Relaxed structures from a DFT study of these cases:
- a Si vacancy near the interface of nitrided SiO2 on 4H-SiC(11-20)
- a Si vacancy with added 4 H near the interface of nitrided SiO2 on 4H-SiC(11-20)

They can include metastable forms and reference structures, such as a clean host or a free molecule. Learned potentials proposed many of the starting structures, and made any amorphous part.

A periodic cell (C68H5N12O60Si107, charge +1), relaxed in r2SCAN:
252
Lattice="10.6618 0 0 0 10.0772 0 0.2082 1.0451 27.3764" pbc="T T T"
Si 2.64 0.172 0.584
C 2.729 2.132 0.554
Si 0.954 2.882 0.621
Si 8.022 0.401 0.716
Si 9.955 5.386 0.672
Si 6.206 7.816 0.702
C 6.309 9.689 0.698
Si 6.272 2.854 0.772
N 0.88 4.644 0.848
Si 4.594 5.287 0.766
Si 0.942 7.845 0.762
N 1.01 9.606 0.848
N 7.857 2.151 0.907
N 6.217 4.606 0.895
N 4.633 7.038 0.906
N 10.019 7.135 0.917
C 0.045 2.129 2.125
C 8.938 4.669 2.122
C 3.623 9.661 2.124
Si 0.079 0.242 2.159
Si 5.38 0.265 2.191
C 5.351 2.148 2.24
Si 3.586 2.745 2.189
Si 8.916 2.777 2.166
C 3.587 4.644 2.213
Si 1.825 5.274 2.19
Si 7.169 5.285 2.19
C 1.883 7.155 2.214
C 7.213 7.172 2.155
Si 3.655 7.756 2.198
Si 8.983 7.802 2.18
C 8.967 9.7 2.158
Si 2.725 0.223 3.699
Si 8.071 0.248 3.724
C 2.697 2.121 3.721
C 8.066 2.146 3.745
Si 0.922 2.752 3.709
C 0.937 4.647 3.741
Si 9.825 5.277 3.715
Si 0.968 7.8 3.735
Si 6.31 7.801 3.725
C 0.943 9.689 3.734
C 6.291 9.691 3.728
Si 6.272 2.767 3.755
C 6.288 4.662 3.756
Si 4.498 5.274 3.752
C 4.532 7.176 3.762
C 9.839 7.183 3.775
Si 0.068 0.249 5.268
Si 5.396 0.245 5.266
C 0.051 2.136 5.269
C 5.382 2.138 5.285
Si 8.935 2.75 5.279
Si 3.601 2.753 5.266
C 3.606 4.643 5.285
C 8.932 4.64 5.258
Si 1.831 5.265 5.272
Si 7.159 5.279 5.286
C 1.864 7.168 5.259
C 7.19 7.178 5.293
Si 3.642 7.803 5.275
Si 8.939 7.826 5.271
C 3.617 9.69 5.26
C 8.951 9.691 5.289
C 2.719 2.139 6.817
C 8.044 2.142 6.825
Si 0.942 2.75 6.812
Si 6.264 2.764 6.822
C 0.941 4.642 6.815
C 6.27 4.654 6.825
Si 9.818 5.2 6.792
Si 4.491 5.279 6.822
C 4.498 7.177 6.826
Si 1.055 7.842 6.766
Si 6.265 7.809 6.812
C 0.95 9.698 6.818
C 6.272 9.693 6.813
Si 2.736 10.329 6.811
Si 8.042 10.333 6.816
C 9.864 7.133 6.851
H 10.358 7.037 7.839
C 1.832 7.183 8.341
C 5.377 2.144 8.355
C 10.709 2.134 8.355
Si 3.601 2.764 8.367
Si 8.929 2.754 8.371
C 8.931 4.648 8.353
C 3.602 4.654 8.359
Si 1.829 5.275 8.357
Si 7.151 5.276 8.363
C 7.132 7.176 8.354
Si 3.619 7.808 8.368
Si 8.833 7.857 8.434
C 3.606 9.695 8.359
C 8.932 9.705 8.36
Si 5.383 10.329 8.354
Si 10.722 10.321 8.376
C 2.707 2.143 9.912
C 8.036 2.145 9.913
Si 0.927 2.759 9.906
Si 6.256 2.769 9.897
C 0.93 4.653 9.892
C 6.265 4.658 9.899
Si 4.489 5.285 9.902
Si 9.812 5.272 9.906
C 4.494 7.183 9.908
C 9.82 7.183 9.881
Si 0.954 7.813 9.899
Si 6.26 7.811 9.908
C 0.941 9.694 9.922
C 6.27 9.696 9.885
Si 2.721 10.326 9.914
Si 8.042 10.336 9.919
C 10.698 2.138 11.441
C 5.375 2.156 11.426
C 8.915 4.649 11.447
C 3.61 4.664 11.436
Si 1.825 5.273 11.434
Si 7.141 5.292 11.446
C 1.837 7.181 11.412
C 7.168 7.19 11.42
Si 8.953 7.81 11.445
C 8.934 9.7 11.446
Si 5.39 10.332 11.424
Si 3.585 2.772 11.464
Si 8.914 2.753 11.472
Si 3.619 7.807 11.458
C 3.603 9.703 11.458
Si 10.712 10.318 11.485
C 8.013 2.134 13.044
C 2.66 2.152 13.042
Si 0.885 2.729 13.018
Si 6.244 2.779 12.988
C 0.923 4.633 12.976
C 6.258 4.669 13.018
Si 4.473 5.297 13.004
Si 9.836 5.289 12.967
C 4.543 7.18 13.016
C 9.88 7.178 12.96
Si 0.986 7.797 12.979
Si 6.309 7.806 12.987
C 6.286 9.7 12.957
Si 2.699 10.345 13.014
Si 8.062 10.307 13.023
C 0.944 9.685 13.079
N 2.007 7.112 14.235
N 10.568 2.011 14.325
N 5.217 2.149 14.259
N 3.483 4.632 14.312
N 7.315 7.144 14.278
Si 1.875 5.377 14.417
Si 8.927 7.825 14.448
N 9.005 9.586 14.351
Si 5.342 10.463 14.384
Si 8.985 2.773 14.548
Si 3.636 2.88 14.481
C 8.991 4.676 14.548
Si 7.232 5.384 14.475
Si 3.582 7.829 14.488
C 3.643 9.694 14.488
Si 10.595 10.335 14.576
H 3.133 10.048 15.395
O 6.351 10.12 15.584
O 0.91 5.159 15.729
O 9.64 7.116 15.749
H 8.403 2.274 15.811
O 6.449 4.927 15.808
Si 9.971 5.504 15.927
O 4.178 7.314 15.903
O 3.136 2.523 16.001
O 0.442 9.895 16.081
O 4.147 4.679 17.127
Si 5.73 5.046 17.237
Si 6.391 10.013 17.171
Si 3.327 3.32 17.425
O 9.525 5.053 17.412
Si 4.631 7.592 17.432
O 5.126 9.118 17.614
O 7.769 9.328 17.591
Si 0.529 9.97 17.722
O 6.405 1.41 17.777
O 5.836 6.564 17.765
O 0.38 1.444 18.116
O 1.889 3.577 18.082
O 6.402 3.995 18.253
O 1.956 9.438 18.267
O 4.215 2.501 18.515
O 3.413 7.33 18.456
O 10.077 9.137 18.567
Si 5.824 2.561 18.723
Si 0.932 2.657 19.013
Si 9.862 5.018 18.996
Si 8.524 9.275 19.014
O 0.424 6.04 19.313
Si 2.741 8.504 19.342
O 10.308 3.531 19.445
O 7.885 8.017 19.798
O 8.606 5.485 19.913
O 8.265 10.585 19.942
O 3.949 9.298 20.06
O 6.304 2.324 20.23
O 1.804 2.143 20.268
O 1.779 7.907 20.499
Si 0.656 6.782 20.74
Si 8.427 6.86 20.775
Si 7.207 1.197 20.966
O 9.896 7.395 21.236
Si 4.562 9.77 21.473
O 6.147 10.137 21.458
Si 2.349 1.823 21.739
O 3.743 1.031 21.832
O 1.039 5.702 21.892
O 7.461 6.624 22.04
O 8.057 1.951 22.126
O 1.175 0.963 22.466
O 4.303 8.579 22.538
O 2.647 3.159 22.613
O 9.689 4.105 22.64
O 7.008 4.211 22.943
Si 8.332 3.269 23.035
Si 0.187 5.145 23.156
Si 6.84 5.787 23.294
O 5.305 6.298 23.562
Si 4.944 7.876 23.837
O 10.185 6.355 23.971
O 6.396 8.531 24.058
Si 1.029 10.836 24.061
Si 2.32 3.383 24.18
O 1.21 4.537 24.243
O 10.143 10.709 24.441
O 1.916 9.579 24.518
O 8.595 2.784 24.569
O 7.691 5.979 24.673
O 1.659 2.05 24.815
O 8.896 8.255 25.045
O 7.567 10.521 25.029
O 3.609 3.739 25.077
Si 9.101 6.654 25.105
O 4.018 8.214 25.139
Si 8.905 1.33 25.189
Si 7.44 8.93 25.191
Si 2.857 9.165 25.758
Si 4.051 3.992 26.601
O 9.539 6.128 26.579
O 6.923 8.391 26.624
O 3.4 10.483 26.613
O 9.185 1.317 26.781
O 5.602 3.473 26.825
H 0.412 3.616 26.769
O 4.118 5.62 26.839
O 1.892 8.365 26.791
H 5.98 11.079 27.181

A periodic cell (C68H5N12O60Si107, charge +1), relaxed in r2SCAN:
252
Lattice="10.6618 0 0 0 10.0772 0 0.2082 1.0451 27.3764" pbc="T T T"
Si 2.632 0.173 0.581
C 2.722 2.133 0.551
Si 0.947 2.883 0.618
Si 8.013 0.404 0.711
Si 9.947 5.388 0.666
Si 0.929 7.846 0.748
Si 6.194 7.819 0.696
C 6.299 9.693 0.693
Si 6.266 2.857 0.769
N 0.872 4.645 0.843
Si 4.586 5.289 0.763
N 1.002 9.608 0.84
N 7.85 2.154 0.903
N 6.209 4.609 0.891
N 4.622 7.04 0.901
N 10.006 7.139 0.892
C 0.039 2.131 2.122
C 8.932 4.671 2.116
C 7.2 7.175 2.146
C 3.614 9.662 2.12
C 8.958 9.704 2.149
Si 0.07 0.244 2.152
Si 5.372 0.268 2.186
C 5.345 2.15 2.237
Si 3.58 2.747 2.187
Si 8.909 2.781 2.163
C 3.58 4.645 2.211
Si 1.817 5.275 2.185
Si 7.162 5.288 2.185
C 1.871 7.156 2.201
Si 3.642 7.757 2.192
Si 8.973 7.803 2.164
Si 2.717 0.223 3.695
Si 8.065 0.253 3.72
C 2.692 2.121 3.72
C 8.062 2.155 3.744
Si 0.916 2.754 3.705
C 0.931 4.647 3.738
Si 4.493 5.276 3.747
Si 9.817 5.285 3.712
C 9.823 7.187 3.742
Si 0.949 7.799 3.716
Si 6.295 7.803 3.719
C 0.934 9.69 3.729
C 6.283 9.694 3.722
Si 6.269 2.77 3.751
C 6.283 4.664 3.753
C 4.516 7.177 3.758
C 1.849 7.167 5.248
Si 0.051 0.25 5.26
Si 5.394 0.244 5.261
C 0.047 2.137 5.267
C 5.38 2.138 5.284
Si 3.599 2.752 5.263
Si 8.933 2.765 5.279
C 3.603 4.644 5.284
C 8.937 4.656 5.268
Si 1.826 5.265 5.266
Si 7.159 5.284 5.281
C 7.163 7.18 5.276
Si 3.624 7.804 5.27
Si 8.936 7.806 5.27
C 3.612 9.689 5.258
C 8.939 9.693 5.273
Si 0.941 7.838 6.698
C 2.717 2.135 6.817
C 8.047 2.143 6.827
Si 0.937 2.748 6.806
Si 6.268 2.763 6.818
C 0.943 4.64 6.815
C 6.272 4.655 6.825
Si 4.495 5.273 6.817
Si 9.827 5.276 6.806
C 4.475 7.175 6.837
C 9.843 7.183 6.814
Si 6.273 7.804 6.812
C 0.948 9.695 6.816
C 6.271 9.69 6.811
Si 2.725 10.325 6.8
Si 8.05 10.326 6.811
C 1.799 7.13 8.335
C 7.168 7.178 8.348
Si 5.391 10.322 8.349
C 5.381 2.136 8.355
C 10.716 2.133 8.358
Si 3.609 2.748 8.363
Si 8.935 2.761 8.367
C 3.62 4.638 8.361
C 8.942 4.656 8.358
Si 1.85 5.198 8.352
Si 7.162 5.283 8.359
H 0.695 7.063 8.434
Si 3.628 7.827 8.372
Si 8.938 7.813 8.353
C 3.595 9.692 8.361
C 8.941 9.694 8.358
Si 10.714 10.32 8.367
C 2.714 2.14 9.916
C 8.044 2.142 9.912
Si 0.931 2.748 9.909
Si 6.265 2.766 9.895
C 0.943 4.643 9.899
C 6.273 4.657 9.899
Si 4.499 5.277 9.903
Si 9.822 5.27 9.908
C 4.488 7.18 9.902
C 9.849 7.182 9.897
Si 6.284 7.807 9.886
C 0.95 9.703 9.932
C 6.275 9.692 9.882
Si 2.731 10.329 9.923
Si 8.054 10.326 9.904
Si 0.942 7.856 10.035
C 10.704 2.137 11.448
C 5.383 2.153 11.426
C 3.62 4.662 11.439
Si 1.835 5.259 11.443
Si 7.149 5.288 11.444
C 7.17 7.186 11.416
Si 8.954 7.808 11.443
C 8.938 9.698 11.446
Si 5.402 10.33 11.422
Si 3.595 2.768 11.467
Si 8.917 2.751 11.47
C 8.925 4.647 11.45
C 1.864 7.173 11.452
Si 3.642 7.808 11.47
C 3.612 9.701 11.463
Si 10.71 10.324 11.5
C 8.02 2.132 13.046
C 2.668 2.151 13.045
Si 0.892 2.727 13.025
Si 6.251 2.776 12.989
C 0.931 4.631 12.983
C 6.267 4.666 13.019
Si 4.484 5.293 13.008
Si 9.842 5.287 12.971
C 4.555 7.177 13.023
C 9.886 7.177 12.965
Si 0.991 7.797 13.014
Si 6.319 7.804 12.987
C 6.293 9.697 12.957
Si 2.708 10.344 13.021
Si 8.068 10.306 13.024
C 0.951 9.684 13.089
N 10.573 2.01 14.331
N 5.225 2.146 14.26
N 3.492 4.63 14.316
N 2.016 7.11 14.258
N 7.323 7.142 14.279
Si 1.883 5.373 14.428
N 9.01 9.585 14.353
Si 5.351 10.461 14.386
Si 8.989 2.772 14.55
Si 3.646 2.878 14.484
Si 7.239 5.382 14.477
Si 3.595 7.827 14.498
Si 8.932 7.824 14.454
C 3.652 9.692 14.493
C 8.997 4.674 14.552
Si 10.598 10.337 14.584
H 3.145 10.046 15.401
O 6.359 10.114 15.585
O 0.914 5.153 15.735
H 8.405 2.273 15.812
O 6.454 4.928 15.81
O 9.646 7.113 15.753
Si 9.976 5.501 15.933
O 4.197 7.315 15.91
O 3.144 2.522 16.003
O 0.446 9.892 16.085
O 4.155 4.679 17.129
Si 5.738 5.044 17.241
Si 6.403 10.013 17.172
Si 3.335 3.319 17.429
O 9.527 5.049 17.415
Si 4.644 7.592 17.442
O 5.141 9.117 17.621
O 7.784 9.331 17.588
Si 0.535 9.969 17.727
O 6.415 1.412 17.772
O 5.847 6.561 17.772
O 0.386 1.444 18.116
O 1.895 3.576 18.082
O 6.41 3.993 18.254
O 1.963 9.436 18.264
O 4.223 2.498 18.515
O 3.423 7.331 18.461
O 10.085 9.136 18.574
Si 5.832 2.558 18.723
Si 0.939 2.656 19.014
Si 9.865 5.015 18.999
Si 8.53 9.272 19.016
O 0.425 6.041 19.311
Si 2.746 8.505 19.344
O 10.315 3.53 19.447
O 7.885 8.011 19.791
O 8.608 5.481 19.915
O 8.268 10.58 19.944
O 3.95 9.306 20.06
O 6.309 2.319 20.229
O 1.814 2.14 20.265
O 1.781 7.908 20.497
Si 0.656 6.784 20.739
Si 8.427 6.858 20.774
Si 7.21 1.193 20.969
O 9.896 7.397 21.231
Si 4.563 9.771 21.476
O 6.149 10.136 21.46
Si 2.351 1.824 21.741
O 3.746 1.031 21.84
O 1.038 5.705 21.89
O 7.458 6.624 22.036
O 8.061 1.95 22.125
O 1.172 0.966 22.462
O 4.3 8.575 22.533
O 2.643 3.162 22.612
O 9.688 4.106 22.637
O 7.007 4.21 22.935
Si 8.332 3.27 23.033
Si 0.185 5.147 23.154
Si 6.837 5.786 23.29
O 5.301 6.296 23.557
Si 4.941 7.874 23.834
O 10.179 6.357 23.965
O 6.393 8.527 24.05
Si 1.024 10.837 24.057
Si 2.316 3.386 24.179
O 1.208 4.542 24.241
O 10.139 10.708 24.436
O 1.917 9.583 24.509
O 8.593 2.786 24.566
O 7.686 5.977 24.668
O 1.651 2.053 24.811
O 8.889 8.254 25.044
O 7.562 10.521 25.017
O 3.605 3.739 25.075
Si 9.095 6.653 25.102
O 4.015 8.215 25.134
Si 8.9 1.329 25.184
Si 7.434 8.93 25.186
Si 2.854 9.168 25.753
Si 4.044 3.994 26.601
O 9.533 6.119 26.572
O 6.909 8.395 26.617
O 3.394 10.485 26.608
O 9.175 1.318 26.775
O 5.596 3.475 26.822
H 0.406 3.615 26.766
O 4.11 5.621 26.836
O 1.886 8.367 26.78
H 5.969 11.083 27.177

A periodic cell (C68H5N12O60Si107, charge +1), relaxed in r2SCAN:
252
Lattice="10.6618 0 0 0 10.0772 0 0.2082 1.0451 27.3764" pbc="T T T"
Si 2.639 0.172 0.585
C 2.73 2.133 0.553
Si 0.955 2.882 0.621
Si 8.021 0.402 0.715
Si 9.955 5.388 0.67
Si 6.202 7.819 0.7
C 6.308 9.692 0.695
Si 6.274 2.856 0.771
N 0.88 4.645 0.845
Si 4.595 5.289 0.763
Si 0.939 7.845 0.76
N 1.01 9.607 0.846
N 7.858 2.153 0.906
N 6.218 4.608 0.893
N 4.63 7.04 0.904
N 10.015 7.138 0.898
C 0.046 2.13 2.124
C 8.941 4.67 2.122
C 7.209 7.175 2.148
C 3.623 9.662 2.122
Si 0.078 0.241 2.158
Si 5.38 0.266 2.189
C 5.353 2.15 2.239
Si 3.588 2.746 2.187
Si 8.917 2.78 2.166
C 3.589 4.644 2.211
Si 1.826 5.276 2.186
Si 7.171 5.288 2.187
C 1.879 7.157 2.214
Si 3.65 7.757 2.197
Si 8.983 7.802 2.171
C 8.966 9.703 2.153
Si 2.724 0.221 3.698
Si 8.074 0.251 3.724
C 2.699 2.12 3.719
C 8.07 2.154 3.747
Si 0.924 2.751 3.705
C 0.939 4.645 3.736
Si 4.504 5.278 3.745
Si 9.827 5.286 3.716
C 9.835 7.186 3.747
Si 0.961 7.798 3.74
Si 6.304 7.802 3.722
C 0.943 9.689 3.734
C 6.291 9.694 3.724
Si 6.277 2.769 3.752
C 6.294 4.663 3.755
C 4.522 7.178 3.761
Si 0.063 0.24 5.269
Si 5.399 0.241 5.262
C 0.055 2.134 5.267
C 5.386 2.137 5.284
Si 3.606 2.751 5.26
Si 8.943 2.762 5.281
C 3.613 4.643 5.282
C 8.951 4.653 5.279
Si 1.837 5.277 5.251
Si 7.176 5.287 5.279
C 1.845 7.172 5.282
C 7.18 7.18 5.274
Si 3.626 7.801 5.278
Si 8.953 7.803 5.277
C 3.618 9.688 5.26
C 8.949 9.691 5.275
C 2.722 2.134 6.814
C 8.05 2.138 6.826
Si 0.946 2.746 6.798
Si 6.273 2.758 6.815
C 0.954 4.64 6.812
C 6.288 4.649 6.821
Si 4.527 5.283 6.797
Si 9.833 5.289 6.818
C 4.509 7.177 6.826
C 9.84 7.178 6.826
Si 0.952 7.804 6.805
Si 6.287 7.805 6.806
C 0.951 9.688 6.823
C 6.28 9.691 6.81
Si 2.728 10.317 6.804
Si 8.057 10.32 6.811
Si 1.966 5.297 8.206
C 10.706 2.135 8.34
C 1.851 7.17 8.346
C 7.169 7.178 8.349
Si 5.395 10.322 8.347
C 5.386 2.138 8.355
Si 3.614 2.743 8.354
Si 8.925 2.752 8.365
C 3.654 4.636 8.355
C 8.934 4.645 8.37
Si 7.152 5.287 8.358
Si 3.633 7.813 8.362
Si 8.943 7.801 8.354
C 3.611 9.698 8.358
C 8.944 9.688 8.36
Si 10.717 10.313 8.359
H 0.678 5.525 9.312
C 8.04 2.139 9.913
C 2.702 2.154 9.907
Si 0.914 2.725 9.872
Si 6.261 2.766 9.895
C 0.915 4.65 9.948
C 6.271 4.657 9.905
Si 4.505 5.294 9.91
C 4.509 7.186 9.907
C 9.83 7.162 9.9
Si 0.956 7.809 9.898
Si 6.288 7.808 9.889
C 0.944 9.691 9.917
C 6.277 9.694 9.883
Si 2.724 10.322 9.908
Si 8.054 10.321 9.902
Si 9.674 5.274 9.961
C 10.702 2.149 11.432
C 5.375 2.156 11.425
C 3.612 4.667 11.439
C 1.846 7.191 11.419
C 7.172 7.189 11.424
Si 8.958 7.812 11.444
C 8.938 9.701 11.446
Si 5.397 10.331 11.418
Si 8.903 2.737 11.477
Si 3.585 2.772 11.464
C 8.884 4.633 11.494
Si 1.845 5.299 11.48
Si 7.117 5.295 11.464
Si 3.633 7.813 11.455
C 3.607 9.709 11.456
Si 10.716 10.316 11.48
C 2.661 2.155 13.041
Si 0.888 2.73 13.017
Si 6.24 2.776 12.991
C 0.922 4.636 12.988
C 6.249 4.667 13.032
Si 4.471 5.3 13.016
Si 9.834 5.295 12.99
C 4.545 7.183 13.019
C 9.882 7.179 12.968
Si 0.987 7.803 12.986
Si 6.312 7.808 12.987
C 6.287 9.7 12.956
Si 2.703 10.347 13.012
Si 8.063 10.303 13.024
C 8.01 2.13 13.05
C 0.946 9.689 13.078
N 2.008 7.115 14.241
N 10.567 2.012 14.319
N 5.215 2.148 14.261
N 3.479 4.634 14.318
N 7.316 7.145 14.282
Si 1.873 5.382 14.434
N 9.007 9.586 14.354
Si 5.343 10.462 14.385
Si 3.635 2.88 14.484
Si 7.229 5.387 14.486
Si 3.584 7.832 14.491
Si 8.927 7.826 14.456
C 3.644 9.696 14.488
Si 8.984 2.772 14.552
C 8.988 4.675 14.563
Si 10.596 10.337 14.576
H 3.134 10.052 15.394
O 6.353 10.118 15.583
O 0.906 5.163 15.741
H 8.408 2.268 15.816
O 6.446 4.929 15.818
O 9.636 7.117 15.759
Si 9.966 5.506 15.943
O 4.181 7.317 15.905
O 3.132 2.524 16.003
O 0.445 9.899 16.08
O 4.144 4.679 17.131
Si 5.726 5.048 17.247
Si 6.393 10.016 17.171
Si 3.325 3.319 17.43
O 9.521 5.051 17.424
Si 4.63 7.597 17.436
O 5.126 9.123 17.613
O 7.769 9.329 17.59
Si 0.529 9.973 17.723
O 6.407 1.417 17.769
O 5.832 6.567 17.771
O 0.377 1.447 18.115
O 1.887 3.576 18.085
O 6.398 3.997 18.261
O 1.957 9.444 18.267
O 4.215 2.497 18.514
O 3.409 7.335 18.455
O 10.076 9.137 18.563
Si 5.824 2.559 18.725
Si 0.932 2.655 19.018
Si 9.861 5.016 19.008
Si 8.524 9.272 19.014
O 0.422 6.041 19.317
Si 2.739 8.509 19.344
O 10.31 3.53 19.453
O 7.885 8.012 19.793
O 8.605 5.482 19.924
O 8.264 10.582 19.941
O 3.949 9.301 20.059
O 6.303 2.317 20.229
O 1.808 2.137 20.267
O 1.776 7.912 20.498
Si 0.654 6.787 20.744
Si 8.425 6.861 20.78
Si 7.208 1.193 20.969
O 9.894 7.401 21.236
Si 4.563 9.768 21.476
O 6.148 10.133 21.459
Si 2.35 1.821 21.743
O 3.746 1.031 21.835
O 1.038 5.707 21.894
O 7.458 6.629 22.042
O 8.059 1.952 22.123
O 1.176 0.96 22.466
O 4.301 8.575 22.536
O 2.644 3.159 22.613
O 9.691 4.104 22.638
O 7.009 4.212 22.937
Si 8.333 3.27 23.034
Si 0.186 5.146 23.158
Si 6.838 5.787 23.296
O 5.302 6.296 23.562
Si 4.943 7.875 23.838
O 10.18 6.354 23.97
O 6.396 8.528 24.052
Si 1.027 10.835 24.062
Si 2.32 3.384 24.182
O 1.212 4.54 24.243
O 10.14 10.709 24.436
O 1.916 9.579 24.518
O 8.593 2.785 24.567
O 7.687 5.976 24.674
O 1.655 2.051 24.813
O 8.892 8.253 25.045
O 7.565 10.521 25.02
O 3.61 3.737 25.076
Si 9.097 6.653 25.108
O 4.018 8.216 25.137
Si 8.902 1.329 25.186
Si 7.437 8.93 25.189
Si 2.858 9.167 25.76
Si 4.052 3.993 26.602
O 9.537 6.12 26.578
O 6.914 8.394 26.619
O 3.4 10.487 26.61
O 9.181 1.318 26.777
O 5.603 3.474 26.823
H 0.414 3.615 26.768
O 4.119 5.621 26.836
O 1.896 8.365 26.792
H 5.978 11.082 27.179
